Relaxed surfaces of AlZn2Te2Sb (Cc)

Miller indices refer to the conventional cell with roughly a = 7.5 Å, b = 12.9 Å, c = 7.5 Å, beta = 109.5°. A slab's termination, or an adsorbate's site, needn't be the most stable one. Unless it was free, the lattice is the bulk crystal's, which may come from another functional.

A (010) slab (4 Al, 4 Sb, 8 Te and 8 Zn atoms), relaxed in r2SCAN+rVV10 with the first 8 atoms held:
24
Lattice="7.4797 0 0 2.4858 7.056 0 0 0 25.1478" pbc="T T F"
Zn 7.493 0.069 11.509
Sb 7.456 2.658 11.528
Al 4.973 3.52 11.483
Te 4.988 6.178 11.517
Zn 8.703 3.522 13.62
Te 3.743 2.659 13.684
Te 8.726 6.187 13.665
Zn 6.206 7.05 13.729
Te 5.105 6.256 6.972
Te 7.583 2.753 7.06
Zn 0.406 0.251 7.739
Zn 5.265 3.797 7.748
Zn 3.667 0.027 9.249
Al 8.691 3.505 9.344
Sb 3.689 2.622 9.37
Te 8.683 6.174 9.366
Te 7.455 2.642 15.802
Sb 4.91 6.142 15.789
Zn 4.954 3.552 15.91
Al 9.905 7.032 15.952
Al 4.088 0.181 17.449
Zn 1.563 3.878 17.47
Te 3.802 2.673 18.137
Sb 8.868 6.32 18.28

A (010) slab (4 Al, 4 Sb, 8 Te and 8 Zn atoms), relaxed in r2SCAN+rVV10:
24
Lattice="7.4797 0 0 2.4858 7.056 0 0 0 27.2582" pbc="T T F"
Te 7.655 2.949 6.795
Zn 5.488 2.914 7.902
Al 8.498 3.636 9.142
Te 8.753 6.264 9.095
Sb 3.511 2.648 9.421
Zn 4.014 0.154 9.865
Zn 7.341 0.083 11.325
Sb 7.404 2.678 11.375
Al 4.91 3.503 11.508
Te 4.854 6.158 11.575
Zn 8.627 3.533 13.479
Te 8.649 6.2 13.552
Te 3.667 2.672 13.706
Zn 3.644 0.005 13.779
Te 7.351 2.63 15.683
Al 9.893 7.031 15.751
Zn 4.844 3.611 15.933
Sb 4.907 6.206 15.883
Zn 1.517 3.682 17.393
Sb 8.494 6.176 17.838
Al 3.515 0.108 18.116
Te 3.77 2.736 18.163
Zn 2.991 6.442 19.356
Te 5.158 6.477 20.464

A (101) slab (10 Al, 10 Sb, 20 Te and 20 Zn atoms), relaxed in r2SCAN+rVV10 with the first 12 atoms held:
60
Lattice="12.2106 0 0 0 12.9598 0 0 0 22.9748" pbc="T T F"
Al 3.04 1.048 11.512
Zn 9.208 1.074 11.462
Te 1.539 3.249 11.504
Te 7.644 3.231 11.504
Zn 3.103 5.406 11.462
Al 9.145 5.431 11.512
Te 1.535 7.562 11.513
Sb 7.621 7.573 11.49
Zn 9.138 9.665 11.505
Zn 3.033 9.775 11.505
Sb 1.516 11.867 11.49
Te 7.641 11.878 11.513
Sb 1.265 7.556 6.773
Sb 7.371 11.883 6.773
Te 7.527 3.196 7.027
Te 1.422 3.284 7.027
Te 7.528 7.579 7.079
Te 1.423 11.861 7.079
Al 8.715 0.938 7.671
Al 2.61 5.542 7.671
Zn 2.607 9.544 7.674
Zn 8.712 9.896 7.674
Zn 2.599 1.102 7.763
Zn 8.704 5.378 7.763
Zn 0.182 7.564 9.153
Zn 6.287 11.876 9.153
Sb 10.705 1.083 9.345
Zn 0 3.19 9.281
Zn 6.105 3.29 9.281
Sb 4.6 5.397 9.345
Al 6.114 7.555 9.314
Te 10.721 9.687 9.349
Te 4.615 9.753 9.349
Al 0.009 11.884 9.314
Te 4.627 1.069 9.364
Te 10.732 5.411 9.364
Sb 4.614 1.09 13.611
Sb 10.72 5.39 13.611
Te 10.732 1.066 13.677
Zn 6.115 3.185 13.734
Zn 0.009 3.295 13.734
Te 4.626 5.414 13.677
Zn 6.263 7.59 13.724
Te 4.61 9.706 13.656
Te 10.715 9.734 13.656
Zn 0.158 11.85 13.724
Al 0.026 7.54 13.753
Al 6.131 11.9 13.753
Zn 2.691 1.001 15.276
Al 8.658 1.019 15.254
Al 2.553 5.461 15.254
Zn 8.796 5.479 15.276
Zn 2.583 9.698 15.325
Zn 8.688 9.742 15.325
Te 1.454 3.221 15.974
Te 7.559 3.258 15.974
Sb 1.307 7.578 16.078
Te 7.483 7.55 16.052
Te 1.378 11.89 16.052
Sb 7.412 11.862 16.078

A (33-1) slab (10 Al, 10 Sb, 20 Te and 20 Zn atoms), relaxed in r2SCAN+rVV10 with the first 12 atoms held:
60
Lattice="7.482 0 0 0.0124 21.1642 0 0 0 23.0202" pbc="T T F"
Zn 2.752 0.015 11.506
Sb 0.326 0.904 11.526
Al 0.281 3.532 11.516
Sb 5.293 4.431 11.513
Al 5.326 7.059 11.548
Te 2.81 7.933 11.505
Te 0.324 11.456 11.518
Zn 0.35 14.119 11.459
Te 5.31 14.983 11.516
Zn 5.35 17.646 11.465
Te 2.832 18.515 11.514
Zn 2.853 10.597 11.561
Sb 2.622 7.82 6.815
Sb 0.134 11.343 6.874
Te 5.198 4.36 6.989
Te 5.229 14.875 7.027
Te 0.221 0.837 7.076
Te 2.732 18.411 7.067
Al 2.4 10.266 7.645
Zn 4.846 6.891 7.665
Al 0.03 13.792 7.714
Zn 5.047 17.361 7.746
Zn 7.405 3.353 7.774
Zn 2.475 20.884 7.776
Zn 1.67 7.19 9.157
Zn 6.638 10.609 9.21
Al 6.593 0.023 9.342
Zn 4.176 3.651 9.295
Te 4.071 11.429 9.338
Zn 4.04 14.085 9.292
Al 1.553 17.63 9.311
Te 4.085 0.936 9.374
Te 1.607 4.461 9.394
Te 6.562 7.934 9.366
Sb 1.619 15.005 9.371
Sb 6.582 18.562 9.376
Te 1.596 15.016 13.643
Zn 6.61 0.022 13.666
Te 4.085 0.916 13.653
Zn 4.167 3.642 13.726
Te 1.601 4.434 13.655
Sb 6.579 7.945 13.685
Al 6.538 10.579 13.73
Sb 4.08 11.503 13.653
Te 6.583 18.519 13.672
Zn 1.559 7.143 13.773
Al 4.124 14.133 13.806
Zn 1.668 17.672 13.828
Zn 7.392 3.325 15.271
Zn 4.958 6.83 15.325
Zn 2.553 10.278 15.296
Zn 7.388 13.89 15.304
Al 4.921 17.363 15.338
Al 2.492 20.842 15.274
Te 0.256 11.38 15.938
Te 0.247 0.818 15.973
Te 5.165 4.309 16.062
Te 2.681 7.807 16.057
Sb 5.162 14.9 16.119
Sb 2.666 18.423 16.157

A (110) slab (4 Al, 4 Sb, 8 Te and 8 Zn atoms), relaxed in r2SCAN+rVV10 with the first 8 atoms held:
24
Lattice="7.4797 0 0 1.2429 7.378 0 0 0 25.846" pbc="T T F"
Sb 6.213 0.544 11.272
Zn 7.46 2.794 11.514
Te 2.501 2.438 12.302
Zn 3.753 4.781 12.509
Te 6.242 4.321 13.337
Zn 7.493 6.668 13.536
Te 2.502 6.222 14.372
Zn 2.477 1.204 14.665
Te 7.429 0.202 7.015
Zn 1.221 2.135 8.003
Te 3.813 2.071 8.049
Zn 4.835 4.238 8.983
Te 7.464 4.139 9.202
Al 1.194 6.553 9.346
Sb 3.633 6.066 10.273
Al 3.755 0.939 10.432
Te 5.006 0.755 15.423
Al 6.126 3.192 15.732
Sb 1.236 2.834 16.258
Al 2.671 5.021 16.76
Zn 6.469 6.347 17.323
Sb 4.977 4.337 17.811
Zn 0.804 1.061 17.918
Te 1.253 6.24 18.721

A (13-3) slab (10 Al, 10 Sb, 20 Te and 20 Zn atoms), relaxed in r2SCAN+rVV10 with the first 12 atoms held:
60
Lattice="12.9581 0 0 4.3251 12.2218 0 0 0 22.9759" pbc="T T F"
Al 12.425 0.741 11.497
Zn 3.837 0.803 11.459
Zn 8.06 0.807 11.462
Te 1.625 2.292 11.465
Sb 5.95 2.297 11.498
Te 10.267 2.303 11.463
Zn 3.799 6.84 11.517
Zn 8.165 6.905 11.465
Al 12.396 6.896 11.465
Te 5.96 8.401 11.472
Sb 10.259 8.427 11.484
Te 14.588 8.4 11.467
Sb 5.962 8.688 6.824
Te 1.629 2.423 6.94
Sb 5.941 2.552 6.886
Te 10.267 2.386 7.008
Te 10.288 8.53 6.998
Te 14.57 8.486 6.997
Zn 12.49 1.137 7.706
Zn 3.836 1.253 7.654
Al 8.037 1.281 7.724
Zn 3.945 7.359 7.657
Zn 7.977 7.363 7.652
Al 12.418 7.298 7.761
Zn 1.618 3.777 9.184
Zn 10.284 3.838 9.248
Al 5.931 9.868 9.174
Zn 14.659 9.923 9.239
Al 5.951 3.745 9.263
Te 3.792 5.334 9.316
Te 8.097 5.343 9.326
Zn 10.246 9.868 9.317
Te 8.102 11.447 9.319
Te 12.439 11.435 9.312
Sb 12.447 5.275 9.366
Sb 16.758 11.423 9.356
Sb 3.775 5.289 13.606
Te 8.149 5.315 13.618
Te 12.411 5.339 13.625
Te 8.12 11.402 13.582
Te 12.418 11.44 13.602
Zn 1.633 3.821 13.683
Al 5.962 3.816 13.667
Zn 5.896 9.946 13.677
Zn 14.618 9.958 13.679
Sb 16.743 11.45 13.657
Zn 10.289 3.656 13.827
Al 10.29 9.801 13.776
Zn 3.775 1.198 15.189
Al 3.796 7.291 15.22
Zn 8.279 1.222 15.295
Al 12.288 1.225 15.318
Zn 8.261 7.344 15.276
Zn 12.287 7.372 15.288
Te 1.603 2.397 15.937
Te 5.96 2.397 15.893
Te 5.953 8.502 15.928
Te 14.602 8.511 15.933
Sb 10.265 2.563 16.204
Sb 10.265 8.685 16.153
